Relaxed point defects in HgZnSeS (R3m)

Each is one defect in a periodic cell, named by the atoms that it adds and removes. Nearby atoms may have rearranged, and its site needn't be the most stable one. Unless it was free, the lattice is the bulk crystal's, which may come from another functional.

Li in place of one Zn atom (Hg12LiS12Se12Zn11, charge +1), relaxed in r2SCAN+rVV10:
48
Lattice="-8.1373 2.349 -6.6719 -2.0343 -8.2217 -6.6719 -10.1717 1.1745 6.6719" pbc="T T T"
Zn -10.192 -3.526 -10.051
Se -12.269 -4.726 -9.373
Se -8.175 -4.689 -9.26
Hg -12.564 -4.468 -6.84
Hg -14.118 -1.355 -6.808
Hg -2.116 -8.133 -6.692
Hg -10.03 -1.124 -6.734
Hg -7.955 -4.709 -6.642
Hg -16.367 -4.713 -5.99
S -5.864 -5.893 -5.892
S -14.219 -5.937 -5.699
S -12.073 -2.367 -5.683
S -8.115 -2.372 -5.692
S -16.256 -2.284 -5.696
S -10.173 1.145 -5.667
S -9.492 -6.243 -5.103
Zn -6.084 -5.863 -3.639
Zn -14.323 1.168 -3.567
Zn -4.13 -2.353 -3.405
Zn -16.314 -2.287 -3.361
Zn -12.257 -2.298 -3.371
Zn -8.176 -2.289 -3.382
Zn -10.247 1.118 -3.381
Zn -6.191 1.188 -3.363
Se -8.339 -6.911 -3.251
Zn -14.302 -5.916 -3.341
Li -10.578 -5.642 -3.116
Se -6.157 -3.577 -2.726
Se -14.28 -3.522 -2.694
Se -4.167 -0.01 -2.67
Se -16.327 0.055 -2.655
Se -12.332 0.066 -2.663
Se -2.122 -3.554 -2.647
Se -10.211 -3.334 -2.601
Se -8.196 0.047 -2.571
Hg -13.981 -3.444 -0.102
Hg -12.176 -0.076 -0.078
Hg -10.11 -3.384 -0.032
Hg -16.232 -0.057 -0.045
Hg -8.024 -0.063 0.024
Hg -4.036 -0.05 -0.041
S -6.025 -1.368 0.84
S -12.088 -4.677 1.001
S -14.221 -1.166 0.961
S -10.151 -1.074 1.009
S -16.416 2.288 0.984
Zn -10.278 -1.184 3.307
Se -10.342 1.098 4.092

Li in place of one Zn atom (Hg24LiS24Se24Zn23, charge -1), relaxed in r2SCAN+rVV10:
96
Lattice="4.0687 -11.7452 -6.6719 8.1373 -9.3962 6.6719 -10.1717 -10.5707 0" pbc="T T T"
S -2.028 -19.941 -5.724
S 0.009 -16.392 -5.716
S 2.012 -12.925 -5.716
Zn -4.08 -23.481 -3.416
Zn -0.019 -23.5 -3.412
Zn -6.103 -19.984 -3.415
Zn -2.033 -19.972 -3.419
Zn 2.054 -19.984 -3.421
Zn -4.071 -16.462 -3.404
Zn 0.005 -16.439 -3.421
Zn 4.063 -16.438 -3.406
Zn -2.022 -12.935 -3.425
Zn 2.034 -12.918 -3.419
Zn 0.005 -9.418 -3.407
Se 4.087 -21.153 -2.659
Se 0.007 -21.145 -2.653
Se -2.041 -10.582 -2.652
Se -2.048 -24.661 -2.636
Se 2.008 -24.668 -2.636
Se -4.062 -21.138 -2.641
Se -6.097 -17.635 -2.631
Se -2.024 -17.622 -2.643
Se 2.034 -17.628 -2.648
Se 6.1 -17.602 -2.645
Se -4.052 -14.108 -2.639
Se 0.01 -14.097 -2.629
Se 4.067 -14.091 -2.647
Se 2.039 -10.579 -2.64
Se 0.02 -7.072 -2.649
Hg 6.106 -24.656 -0.092
Hg 8.153 -21.126 -0.107
Hg -2.013 -3.506 -0.098
Hg 4.058 -28.164 -0.02
Hg 2.046 -24.673 -0.009
Hg 4.124 -21.158 -0.034
Hg 0.011 -21.147 -0.024
Hg -2.034 -17.61 -0.007
Hg 2.052 -17.601 -0.016
Hg 6.125 -17.616 -0.018
Hg 10.16 -17.616 -0.013
Hg -4.064 -14.092 -0.004
Hg 0.038 -14.061 0.011
Hg 8.114 -14.082 0.002
Hg 4.074 -14.009 -0.011
Hg 2.108 -10.591 -0.001
Hg 6.049 -10.598 0
Hg -6.116 -10.547 -0.02
Hg -2.026 -10.549 -0.02
Hg 4.067 -7.072 0.014
Hg -4.069 -6.974 -0.036
Hg 0.004 -7.02 -0.023
Hg 2.029 -3.519 -0.01
S 2.059 -22.314 0.95
S -2.045 -8.196 0.947
S 2.032 -29.364 0.954
S -0.003 -25.832 0.959
S 4.08 -25.831 0.971
S -2.029 -22.302 0.954
S 6.143 -22.326 0.953
S -4.054 -18.797 0.965
S 0.011 -18.794 0.956
S 4.082 -18.803 0.95
S 8.143 -18.804 0.967
S -6.1 -15.273 0.963
S -2.016 -15.256 0.968
S 2.061 -15.263 0.97
S 6.09 -15.269 0.955
S -8.149 -11.732 0.951
S -4.076 -11.733 0.955
S 0.008 -11.712 0.966
S 4.079 -11.736 1
S 2.021 -8.222 0.96
S -0.003 -4.682 0.967
Zn 0.009 -25.852 3.263
Zn -2.028 -22.367 3.266
Zn 2.053 -22.333 3.253
Zn -4.09 -18.783 3.277
Zn -0.021 -18.826 3.261
Zn 4.064 -18.785 3.254
Zn -6.106 -15.268 3.266
Zn -2.036 -15.268 3.273
Zn 2 -15.265 3.283
Zn 6.133 -15.272 3.265
Zn -0.005 -11.784 3.278
Li 4.067 -11.762 3.339
Zn 2.064 -8.208 3.271
Se 0.034 -23.506 4.031
Se -2.049 -19.995 4.017
Se 2.037 -19.98 4.022
Se -0.018 -16.477 4.028
Se -4.066 -16.428 4.033
Se 4.071 -16.438 4.012
Se 1.99 -12.952 4.007
Se 6.151 -12.958 4
Se 4.073 -9.359 3.993
Hg 8.097 -9.402 6.642

One interstitial Ag atom (AgHg13S13Se13Zn13), relaxed in r2SCAN+rVV10 with the lattice free:
53
Lattice="-6.1344 -5.9028 6.7048 -8.1791 2.3611 -6.7048 2.0448 -8.2639 -6.7048" pbc="T T T"
Zn -8.179 -7.104 -10.23
Zn -4.087 -7.078 -10.131
Zn -6.16 -3.577 -10.087
Se -4.093 -4.724 -9.361
Se -6.115 -8.257 -9.324
Se -8.213 -4.739 -9.324
Ag -8.179 -7.104 -7.496
Hg -1.99 -8.198 -6.759
Hg -8.132 2.25 -6.759
Hg -4.169 -4.74 -6.726
Hg -6.049 -1.133 -6.744
Hg -10.472 -8.457 -6.563
Hg -5.86 -8.412 -6.563
Hg -8.205 -4.441 -6.563
S -3.902 -9.578 -5.691
S -8.163 -9.428 -5.73
S -10.2 -5.956 -5.73
S -6.175 -5.927 -5.73
S -2.108 -5.901 -5.735
S -4.091 -2.384 -5.739
S -8.175 -2.162 -5.691
Zn -8.174 -9.453 -3.419
Zn -4.064 -9.48 -3.382
Zn -10.216 -5.933 -3.419
Zn -6.147 -5.925 -3.419
Zn -2.069 -5.934 -3.426
Zn -8.179 -2.352 -3.382
Zn -4.093 -2.377 -3.43
Se -6.13 -10.646 -2.662
Se -12.272 -7.107 -2.662
Se -4.104 -7.116 -2.656
Se -10.206 -3.568 -2.656
Se -6.136 -3.558 -2.662
Se -2.052 -3.567 -2.676
Se -4.09 -0.012 -2.676
Se -2.031 -10.676 -2.62
Se -8.179 -7.104 -2.631
Hg -2.147 -3.558 -0.055
Hg -6.236 -10.605 -0.039
Hg -4.052 -7.173 -0.022
Hg -8.179 -7.104 0.009
Hg -6.119 -3.67 -0.039
Hg -10.183 -3.495 -0.022
S -2.045 -1.201 0.913
S -4.281 -11.932 1.014
S -6.132 -8.284 0.966
S -4.077 -4.809 0.97
S -12.218 -4.699 0.97
S -8.181 -4.74 0.966
Zn -6.136 -8.289 3.275
Zn -4.068 -4.758 3.279
Zn -8.174 -4.742 3.275
Se -6.127 -5.927 4.029
